Relaxed structures: In0.5625Al0.4375As0.5P0.5/AlAs0.6875P0.3125 on GaAs(001)

Each layer is strained to the substrate's lattice, and an alloy is one quasirandom cell.

A superlattice of the two layers (Al34As30In14P18), relaxed in r2SCAN:
96
Lattice="7.9917 0 0 0 7.9917 0 0 0 34.4622" pbc="T T T"
Al 4.02 0.019 0.721
In 7.964 0.022 0.738
Al 4.062 3.969 0.722
In 7.915 3.967 0.698
As 2.082 3.988 2.119
As 2.104 0.012 2.192
P 5.893 3.889 2.212
As 5.879 0.107 2.283
Al 5.95 2.075 3.729
In 5.966 5.927 3.709
In 2.04 2.031 3.801
In 2.01 5.969 3.769
P 7.862 2.022 5.113
P 4.131 2.13 5.242
P 7.966 5.977 5.233
As 4.01 5.879 5.398
In 7.9 0.035 6.689
In 4.071 0.094 6.733
In 7.952 3.962 6.744
Al 4.034 3.905 6.796
P 2.095 3.86 8.141
As 1.986 0.116 8.237
P 5.893 3.974 8.26
P 5.99 0.012 8.354
Al 5.995 2.017 9.626
In 2.077 5.917 9.63
Al 5.942 5.969 9.582
Al 2.001 2.067 9.662
P 7.981 2.053 10.89
As 7.882 5.951 11.003
As 4.014 2.021 11.103
As 4.141 5.971 11.232
In 7.953 0.085 12.461
Al 4.037 0.04 12.553
In 7.907 3.916 12.582
Al 4.079 3.952 12.628
As 2.068 0.023 13.952
As 2.078 3.98 13.998
As 5.921 0.139 14.082
P 5.904 3.86 14.128
In 6.002 5.969 15.52
In 2.022 1.984 15.635
Al 5.967 2.03 15.62
In 1.974 6.016 15.576
P 7.883 1.995 17.033
P 4.104 1.99 17.093
P 7.966 6.004 17.111
As 4.009 6.007 17.163
Al 7.925 0.021 18.399
Al 4.015 3.937 18.439
Al 7.968 3.982 18.363
Al 4.058 0.061 18.479
As 1.976 0.03 19.791
P 6.014 0.016 19.828
As 1.975 3.97 19.784
As 6.013 3.988 19.827
Al 1.981 2.006 21.234
Al 6.009 1.96 21.2
Al 1.987 5.99 21.178
Al 6.003 6.039 21.172
As 4.007 2.003 22.612
As 7.978 2.002 22.642
As 4.001 5.992 22.576
As 7.986 5.992 22.606
Al 4.042 4.011 24.024
Al 7.944 4.004 24.047
Al 0.001 7.984 24.02
Al 3.995 7.979 23.997
As 2.004 4.008 25.407
P 5.986 4.009 25.408
As 2.005 7.98 25.413
As 5.987 7.979 25.411
Al 2.037 1.996 26.801
Al 5.958 2.04 26.757
Al 1.996 5.995 26.838
Al 5.996 5.952 26.794
P 4.011 1.998 28.124
P 4.01 5.991 28.118
P 7.978 5.991 28.148
As 7.98 1.998 28.155
Al 3.998 4.001 29.426
Al 4.041 7.983 29.441
Al 0.001 4.041 29.51
Al 7.948 7.944 29.525
P 5.958 7.976 30.845
As 2.035 4.012 30.878
As 5.96 4.006 30.867
As 2.035 7.971 30.86
Al 5.953 1.945 32.202
Al 5.945 6.042 32.234
Al 2.046 1.991 32.256
Al 2.056 5.995 32.314
As 7.977 1.979 33.524
As 7.966 6.006 33.576
As 4.019 1.988 33.721
As 4.037 5.996 33.78
